Relaxed structures from a DFT study of the reaction Sb (adatom) + Si (top layer) → Sb (top layer) + Si (adatom) (incorporation of an adatom) on clean Si(001)-2×1, strained by +1.5% in its plane

They can include metastable forms and reference structures, such as a clean host or a free molecule. Learned potentials proposed many of the starting structures, and made any amorphous part.

A slab (H32SbSi112, net moment 1 μB), relaxed in r2SCAN+rVV10 with the first 64 atoms held:
145
Lattice="15.6054 0 0 0 15.6054 0 0 0 25" pbc="T T F"
H 1.951 0.807 6
H 5.852 0.807 6
H 9.753 0.807 6
H 13.655 0.807 6
H 1.951 3.094 6
H 5.852 3.094 6
H 9.753 3.094 6
H 13.655 3.094 6
H 1.951 4.708 6
H 5.852 4.708 6
H 9.753 4.708 6
H 13.655 4.708 6
H 1.951 6.996 6
H 5.852 6.996 6
H 9.753 6.996 6
H 13.655 6.996 6
H 1.951 8.61 6
H 5.852 8.61 6
H 9.753 8.61 6
H 13.655 8.61 6
H 1.951 10.897 6
H 5.852 10.897 6
H 9.753 10.897 6
H 13.655 10.897 6
H 1.951 12.511 6
H 5.852 12.511 6
H 9.753 12.511 6
H 13.655 12.511 6
H 1.951 14.798 6
H 5.852 14.798 6
H 9.753 14.798 6
H 13.655 14.798 6
Si 1.951 1.951 6.955
Si 5.852 1.951 6.955
Si 9.753 1.951 6.955
Si 13.655 1.951 6.955
Si 1.951 5.852 6.955
Si 5.852 5.852 6.955
Si 9.753 5.852 6.955
Si 13.655 5.852 6.955
Si 1.951 9.753 6.955
Si 5.852 9.753 6.955
Si 9.753 9.753 6.955
Si 13.655 9.753 6.955
Si 1.951 13.655 6.955
Si 5.852 13.655 6.955
Si 9.753 13.655 6.955
Si 13.655 13.655 6.955
Si 0 1.951 8.3
Si 3.901 1.951 8.3
Si 7.803 1.951 8.3
Si 11.704 1.951 8.3
Si 0 5.852 8.3
Si 3.901 5.852 8.3
Si 7.803 5.852 8.3
Si 11.704 5.852 8.3
Si 0 9.753 8.3
Si 3.901 9.753 8.3
Si 7.803 9.753 8.3
Si 11.704 9.753 8.3
Si 0 13.655 8.3
Si 3.901 13.655 8.3
Si 7.803 13.655 8.3
Si 11.704 13.655 8.3
Si 3.96 -0.001 9.637
Si 7.78 0.002 9.636
Si 11.763 -0.001 9.638
Si 15.586 -0.001 9.646
Si 3.919 3.899 9.644
Si 7.752 3.904 9.649
Si 11.716 3.901 9.648
Si 15.544 3.9 9.637
Si 3.959 7.799 9.631
Si 7.788 7.805 9.648
Si 11.751 7.807 9.648
Si 15.591 7.8 9.638
Si 3.92 11.706 9.643
Si 7.755 11.702 9.647
Si 11.723 11.704 9.644
Si 15.548 11.707 9.634
Si 1.982 -0.001 10.879
Si 9.775 0.005 10.867
Si 1.918 3.898 10.878
Si 9.731 3.922 10.911
Si 1.983 7.799 10.876
Si 9.774 7.826 10.913
Si 1.921 11.704 10.878
Si 9.737 11.694 10.901
Si 5.827 3.896 11.088
Si 13.629 3.896 11.083
Si 5.866 7.786 11.071
Si 13.682 7.795 11.072
Si 5.831 11.698 11.084
Si 13.637 11.71 11.078
Si 5.876 15.602 11.082
Si 13.676 15.604 11.093
Si 1.951 1.949 12.187
Si 9.764 1.949 12.19
Si 1.95 5.849 12.184
Si 9.728 5.88 12.219
Si 1.952 9.751 12.181
Si 9.748 9.768 12.241
Si 1.951 13.654 12.187
Si 9.779 13.663 12.167
Si 13.685 9.747 12.447
Si 5.848 1.94 12.483
Si 13.654 1.951 12.489
Si 5.851 5.844 12.483
Si 13.665 5.848 12.473
Si 5.828 9.734 12.456
Si 5.847 13.652 12.481
Si 13.645 13.653 12.493
Si 3.784 1.844 13.716
Si 11.59 1.85 13.723
Si 7.918 2.028 13.706
Si 0.117 2.05 13.715
Si 0.119 5.743 13.713
Si 7.914 5.787 13.701
Si 11.604 5.923 13.711
Si 3.785 5.95 13.708
Si 3.781 9.643 13.706
Si 7.875 9.764 13.677
Si 11.639 9.776 13.679
Si 0.123 9.854 13.704
Si 0.114 13.55 13.713
Si 7.938 13.63 13.686
Si 3.783 13.757 13.718
Si 11.554 13.76 13.701
Si 2.904 3.898 14.438
Si 10.682 3.894 14.435
Si 0.997 7.798 14.435
Si 2.906 11.699 14.435
Si 0.998 15.602 14.441
Si 8.862 0.023 14.457
Si 11.072 11.743 14.85
Si 10.974 7.867 14.912
Si 8.483 11.683 14.905
Si 8.459 3.903 15.049
Si 3.227 -0.001 15.135
Si 0.675 3.897 15.131
Si 3.226 7.797 15.123
Si 0.677 11.7 15.123
Si 11.082 -0.002 15.151
Sb 8.364 7.8 15.35
Si 9.848 10.746 16.508

A slab (H32SbSi112, net moment 1 μB), relaxed in r2SCAN+rVV10 with the first 64 atoms held:
145
Lattice="15.6054 0 0 0 15.6054 0 0 0 25" pbc="T T F"
H 1.951 0.807 6
H 5.852 0.807 6
H 9.753 0.807 6
H 13.655 0.807 6
H 1.951 3.094 6
H 5.852 3.094 6
H 9.753 3.094 6
H 13.655 3.094 6
H 1.951 4.708 6
H 5.852 4.708 6
H 9.753 4.708 6
H 13.655 4.708 6
H 1.951 6.996 6
H 5.852 6.996 6
H 9.753 6.996 6
H 13.655 6.996 6
H 1.951 8.61 6
H 5.852 8.61 6
H 9.753 8.61 6
H 13.655 8.61 6
H 1.951 10.897 6
H 5.852 10.897 6
H 9.753 10.897 6
H 13.655 10.897 6
H 1.951 12.511 6
H 5.852 12.511 6
H 9.753 12.511 6
H 13.655 12.511 6
H 1.951 14.798 6
H 5.852 14.798 6
H 9.753 14.798 6
H 13.655 14.798 6
Si 1.951 1.951 6.955
Si 5.852 1.951 6.955
Si 9.753 1.951 6.955
Si 13.655 1.951 6.955
Si 1.951 5.852 6.955
Si 5.852 5.852 6.955
Si 9.753 5.852 6.955
Si 13.655 5.852 6.955
Si 1.951 9.753 6.955
Si 5.852 9.753 6.955
Si 9.753 9.753 6.955
Si 13.655 9.753 6.955
Si 1.951 13.655 6.955
Si 5.852 13.655 6.955
Si 9.753 13.655 6.955
Si 13.655 13.655 6.955
Si 0 1.951 8.3
Si 3.901 1.951 8.3
Si 7.803 1.951 8.3
Si 11.704 1.951 8.3
Si 0 5.852 8.3
Si 3.901 5.852 8.3
Si 7.803 5.852 8.3
Si 11.704 5.852 8.3
Si 0 9.753 8.3
Si 3.901 9.753 8.3
Si 7.803 9.753 8.3
Si 11.704 9.753 8.3
Si 0 13.655 8.3
Si 3.901 13.655 8.3
Si 7.803 13.655 8.3
Si 11.704 13.655 8.3
Si 3.919 0.001 9.645
Si 7.742 0.001 9.638
Si 15.545 0.001 9.637
Si 3.961 3.899 9.635
Si 7.783 3.902 9.643
Si 11.751 3.903 9.647
Si 15.589 3.899 9.642
Si 3.919 7.805 9.639
Si 7.758 7.799 9.65
Si 11.722 7.8 9.648
Si 15.552 7.807 9.629
Si 3.961 11.707 9.634
Si 7.792 11.704 9.649
Si 15.585 11.705 9.646
Si 11.725 15.603 9.636
Si 11.754 11.702 9.65
Si 1.918 0.001 10.879
Si 1.983 3.901 10.878
Si 9.769 3.908 10.899
Si 1.922 7.807 10.876
Si 9.738 7.774 10.914
Si 1.982 11.707 10.877
Si 9.778 11.68 10.915
Si 9.73 15.597 10.868
Si 5.828 0.006 11.092
Si 13.629 0 11.083
Si 5.872 3.9 11.081
Si 13.679 3.903 11.08
Si 5.827 7.813 11.075
Si 13.644 7.82 11.068
Si 5.874 11.715 11.078
Si 13.676 11.707 11.092
Si 9.724 1.94 12.166
Si 1.952 1.951 12.187
Si 9.758 5.831 12.24
Si 1.955 5.855 12.18
Si 9.773 9.718 12.221
Si 1.95 9.756 12.185
Si 1.949 13.657 12.186
Si 9.74 13.655 12.194
Si 13.691 5.87 12.443
Si 5.864 1.955 12.495
Si 13.662 1.952 12.479
Si 5.832 5.862 12.457
Si 5.838 9.767 12.465
Si 13.654 9.757 12.487
Si 5.849 13.66 12.486
Si 13.654 13.662 12.488
Si 0.119 1.848 13.718
Si 7.954 1.845 13.706
Si 11.568 1.976 13.679
Si 3.789 2.056 13.715
Si 3.784 5.754 13.705
Si 7.886 5.82 13.678
Si 11.652 5.856 13.673
Si 0.125 5.964 13.704
Si 0.116 9.653 13.71
Si 7.9 9.709 13.683
Si 11.59 9.795 13.721
Si 3.783 9.865 13.711
Si 3.782 13.558 13.714
Si 11.584 13.568 13.715
Si 0.116 13.761 13.716
Si 7.908 13.778 13.726
Si 2.903 0.006 14.442
Si 0.996 3.907 14.434
Si 2.907 7.809 14.433
Si 0.997 11.706 14.439
Si 8.798 11.734 14.413
Si 10.641 15.581 14.464
Si 8.438 3.855 14.854
Si 11.039 3.933 14.899
Si 11.073 7.796 14.872
Si 0.673 0.001 15.135
Si 3.225 3.908 15.122
Si 0.679 7.807 15.124
Si 3.226 11.71 15.129
Si 11.015 11.692 15.054
Si 8.421 0.01 15.16
Sb 8.48 7.747 15.391
Si 9.674 4.863 16.494
